Relaxed structures: Cr3Si on Ga2AsP(110)

The contact is strained to fit the semiconductor's face, in one or more orientations, and the learned potential PET-MAD chose the terminations. DFT then relaxed each cell, with the semiconductor's middle held.

A periodic cell with two interfaces (As27Cr69Ga56P28Si18), relaxed in r2SCAN:
198
Lattice="7.8608 0 0 0 11.1223 0 3.2474 -5.3732 38.341" pbc="T T T"
Ga 1.965 2.732 0
Ga 5.896 2.732 0
As 0 4.171 0
As 3.93 4.171 0
Ga 1.965 8.293 0
Ga 5.896 8.293 0
As 0 9.732 0
As 3.93 9.732 0
Ga 3.93 0.049 1.965
Ga 7.861 0.049 1.965
P 1.965 1.39 1.965
P 5.896 1.39 1.965
Ga 3.93 5.61 1.965
Ga 7.861 5.61 1.965
P 1.965 6.951 1.965
P 5.896 6.951 1.965
Ga 1.965 2.732 3.931
Ga 5.896 2.732 3.931
As 3.93 4.171 3.931
As 7.861 4.171 3.931
Ga 1.965 8.293 3.931
Ga 5.896 8.293 3.931
As 3.93 9.732 3.931
As 7.861 9.732 3.931
Ga 3.934 0.046 5.891
Ga 7.85 0.065 5.884
P 1.969 1.383 5.889
P 5.887 1.397 5.903
Ga 3.933 5.601 5.909
Ga 7.864 5.596 5.908
P 5.903 6.943 5.897
P 1.962 6.952 5.895
Ga 1.935 8.355 7.814
Ga 1.983 2.711 7.859
Ga 5.899 2.711 7.892
As 7.871 4.131 7.868
As 3.938 4.157 7.882
Ga 5.909 8.287 7.855
As 3.946 9.728 7.856
As 7.832 9.781 7.869
P 1.902 6.962 9.71
Ga 3.961 0.037 9.824
Ga 7.884 0.102 9.845
P 2.006 1.373 9.829
Ga 7.878 5.545 9.845
Ga 3.859 5.684 9.782
P 5.91 6.886 9.78
P 5.89 1.423 9.926
As 4.018 -1.543 11.714
As 7.982 -1.499 11.739
Ga 5.749 3.078 11.675
Ga 2.076 8.107 11.75
Ga 2.042 2.634 11.835
As 3.716 4.429 11.82
Ga 6.022 8.143 11.765
As 7.939 4.163 11.854
Ga 3.503 -0.573 13.826
P 6.203 6.928 13.896
P 2.427 6.958 13.866
P 7.672 -0.717 13.977
P 5.09 3.194 14.025
Ga 2.334 1.793 14.176
Ga 8.143 4.935 14.225
Cr 3.375 4.792 14.359
Ga 5.799 0.805 14.451
Cr 8.311 8.208 14.623
Cr 5.627 -1.96 14.654
Cr 1.617 -0.653 15.447
Cr 5.631 5.015 15.371
Cr 4.288 6.851 15.362
Cr 8.1 1.149 15.49
Cr 6.887 3.036 15.529
Cr 2.942 8.64 15.467
Cr 1.695 3.603 15.991
Cr 1.649 6.285 16.012
Cr 4.238 2.587 16.073
Cr 6.985 7.272 16.103
Cr 6.803 -1.133 16.205
Cr 4.236 -0.13 16.189
Si 2.298 1.283 16.875
Si 3.609 4.923 16.877
Si 7.572 4.961 16.908
Si 4.918 8.619 16.931
Si 6.207 1.216 16.996
Si 8.841 8.64 16.952
Cr 2.972 -1.059 17.702
Cr 8.221 2.662 17.691
Cr 5.552 3.519 17.679
Cr 5.576 6.308 17.708
Cr 2.923 7.233 17.669
Cr 8.22 -0.138 17.752
Cr 6.879 -2.487 18.502
Cr 5.569 -0.639 18.494
Cr 4.249 1.233 18.498
Cr 2.945 3.087 18.478
Cr 1.648 4.929 18.469
Cr 8.193 6.786 18.474
Cr 4.272 5.401 19.246
Cr 1.64 -2.028 19.288
Cr 1.639 0.767 19.257
Cr 6.905 1.715 19.279
Cr 6.892 4.473 19.27
Cr 4.258 8.171 19.27
Si 4.924 3.095 20.048
Si 2.304 6.772 20.049
Si 3.606 -0.629 20.066
Si 7.534 -0.622 20.072
Si 8.855 3.091 20.069
Si 6.223 6.782 20.065
Cr 5.557 0.767 20.839
Cr 2.973 1.713 20.849
Cr 8.195 8.169 20.828
Cr 5.58 -2.023 20.855
Cr 2.943 4.461 20.86
Cr 8.2 5.407 20.855
Cr 2.951 -2.495 21.636
Cr 9.508 -0.623 21.634
Cr 8.202 1.239 21.641
Cr 6.886 3.095 21.647
Cr 5.568 4.934 21.646
Cr 4.257 6.781 21.652
Cr 6.861 -1.103 22.394
Cr 4.269 -0.163 22.399
Cr 4.261 2.626 22.412
Cr 9.515 3.553 22.434
Cr 9.512 6.32 22.427
Cr 6.884 7.249 22.421
Si 6.23 1.237 23.148
Si 4.889 -2.495 23.218
Si 8.856 -2.481 23.163
Si 2.298 1.225 23.181
Si 3.609 4.928 23.234
Si 7.524 4.911 23.223
Cr 2.901 -1.13 23.99
Cr 8.235 -0.111 23.968
Cr 5.579 6.339 24.008
Cr 8.165 2.602 24.075
Cr 5.59 3.564 24.055
Cr 3.002 7.267 24.081
Cr 6.896 -2.448 24.69
Cr 5.568 -0.646 24.689
Cr 4.25 1.233 24.661
Cr 2.953 3.011 24.747
Cr 9.49 4.965 24.734
Cr 8.205 6.791 24.65
Cr 9.418 -1.966 25.441
Cr 6.812 1.578 25.396
Cr 9.471 0.733 25.463
Cr 4.317 5.379 25.498
Cr 6.893 4.542 25.598
Cr 4.322 -2.89 25.658
As 3.602 -0.632 26.345
As 7.487 -0.67 26.362
Ga 6.345 6.843 26.433
Ga 10.021 6.953 26.434
Ga 5.063 3.008 26.546
Ga 8.567 2.978 26.641
As 2.833 4.233 26.943
Ga 7.494 5.166 28.046
P 4.889 -3.64 28.151
Ga 7.142 0.326 28.594
Ga 3.265 0.397 28.557
P 9.097 1.647 28.59
P 5.204 1.722 28.584
P 9.151 6.872 28.628
Ga 3.383 5.842 28.855
Ga 5.176 -2.605 30.327
Ga 9.131 -2.671 30.415
As 3.204 -1.177 30.419
As 7.162 -1.226 30.447
As 7.178 4.402 30.412
Ga 5.299 2.906 30.602
Ga 9.128 2.956 30.558
As 3.319 4.283 30.651
P 9.144 -3.96 32.435
P 5.214 -3.936 32.376
Ga 3.23 0.218 32.431
Ga 7.187 0.2 32.441
Ga 7.176 5.824 32.411
P 5.224 1.523 32.493
P 9.134 1.565 32.473
Ga 3.262 5.845 32.492
Ga 5.213 -2.641 34.41
Ga 9.143 -2.641 34.41
As 3.247 -1.202 34.41
As 7.178 -1.202 34.41
Ga 5.213 2.92 34.41
Ga 9.143 2.92 34.41
As 3.247 4.359 34.41
As 7.178 4.359 34.41
P 5.213 -3.983 36.376
P 9.143 -3.983 36.376
Ga 3.247 0.237 36.376
Ga 7.178 0.237 36.376
P 5.213 1.578 36.376
P 9.143 1.578 36.376
Ga 3.247 5.798 36.376
Ga 7.178 5.798 36.376
